Relaxed surfaces of MoTi2N3 (P-3m1)

Miller indices refer to the conventional cell with roughly a = 3.0 Å, c = 7.6 Å. A slab's termination, or an adsorbate's site, needn't be the most stable one. Unless it was free, the lattice is the bulk crystal's, which may come from another functional.

A (01-12) slab (5 Mo, 15 N and 10 Ti atoms), relaxed in r2SCAN with the first 6 atoms held:
30
Lattice="2.9721 0 0 0 9.1516 0 0 0 23.3174" pbc="T T F"
N 1.486 4.498 11.606
Ti 0 5.985 11.633
N 1.486 1.293 11.711
Mo 0 2.896 11.659
N 1.486 7.472 11.659
Ti 0 8.958 11.685
N 1.486 1.509 7.164
N 1.486 4.485 7.363
N 1.486 7.506 7.413
Ti 0 2.978 7.486
Ti 0 6.012 7.543
Mo 0 0.04 7.577
Mo 1.486 1.316 9.402
N 0 2.93 9.444
N 0 5.945 9.542
Ti 1.486 4.458 9.551
Ti 1.486 7.419 9.551
N 0 8.914 9.582
N 0 6.029 13.736
Ti 1.486 1.333 13.766
Ti 1.486 7.524 13.767
N 0 8.998 13.775
N 0 2.862 13.873
Mo 1.486 4.476 13.915
Mo 0 5.751 15.74
Ti 0 2.814 15.831
Ti 0 8.931 15.774
N 1.486 7.437 15.904
N 1.486 1.307 15.954
N 1.486 4.282 16.154

A (01-13) slab (12 Mo, 36 N and 24 Ti atoms), relaxed in r2SCAN with the first 26 atoms held:
72
Lattice="5.9442 0 0 -1.4861 10.811 0 0 0 25.5088" pbc="T T F"
Mo 0 3.677 10.953
Mo 2.972 3.677 10.953
N 1.486 2.116 11.32
N 4.458 2.116 11.32
Ti 0 0.654 11.587
Ti 2.972 0.654 11.587
N 0 10.002 11.854
N 2.972 10.002 11.854
Ti 1.486 8.539 12.121
Ti 4.458 8.539 12.121
N 0 7.076 12.387
N 2.972 7.076 12.387
Mo 1.486 5.515 12.754
Mo 4.458 5.515 12.754
N 0 3.955 13.121
N 2.972 3.955 13.121
Ti 1.486 2.492 13.388
Ti 4.458 2.492 13.388
N 0 1.029 13.655
N 2.972 1.029 13.655
Ti 0 10.377 13.922
Ti 2.972 10.377 13.922
N 1.486 8.914 14.189
N 4.458 8.914 14.189
Mo 0 7.354 14.556
Mo 2.972 7.354 14.556
N -0.018 9.057 7.662
N 2.99 9.059 7.665
Mo 4.459 10.306 7.706
Ti 4.46 7.62 8.15
Ti 1.489 7.812 8.077
N 0.002 6.209 8.266
N 2.967 6.225 8.27
N 2.964 3.358 8.503
N 0.004 3.311 8.673
Ti 1.49 4.812 8.66
Ti 4.458 4.753 8.675
Mo 1.584 2.032 9.299
Mo 4.35 2.023 9.304
N 2.968 0.342 9.508
N -0.001 0.448 9.46
Ti 0.013 9.683 9.707
Ti 2.954 9.688 9.707
N 1.484 8.156 10.034
N 4.463 8.115 10.068
Ti -0.006 6.643 10.395
Ti 2.979 6.668 10.4
N 1.492 5.214 10.579
N 4.454 5.212 10.591
N 1.49 5.819 14.918
N 4.452 5.817 14.93
Ti 0.006 4.388 15.114
Ti 2.966 4.362 15.109
N 1.481 2.916 15.441
N 4.46 2.874 15.474
Ti -0.013 1.348 15.802
Ti 2.99 1.343 15.802
N 0.001 10.583 16.049
N 2.976 10.688 16.001
Mo 1.594 9.008 16.205
Mo 4.36 8.999 16.21
Ti 4.454 6.219 16.848
Ti 1.486 6.278 16.834
N -0.004 7.72 16.836
N 2.98 7.673 17.005
N -0.002 4.821 17.243
N 2.978 4.806 17.239
Ti 4.455 3.219 17.431
Ti 1.485 3.411 17.359
Mo 1.485 0.724 17.803
N 0.018 1.973 17.846
N 2.955 1.972 17.844
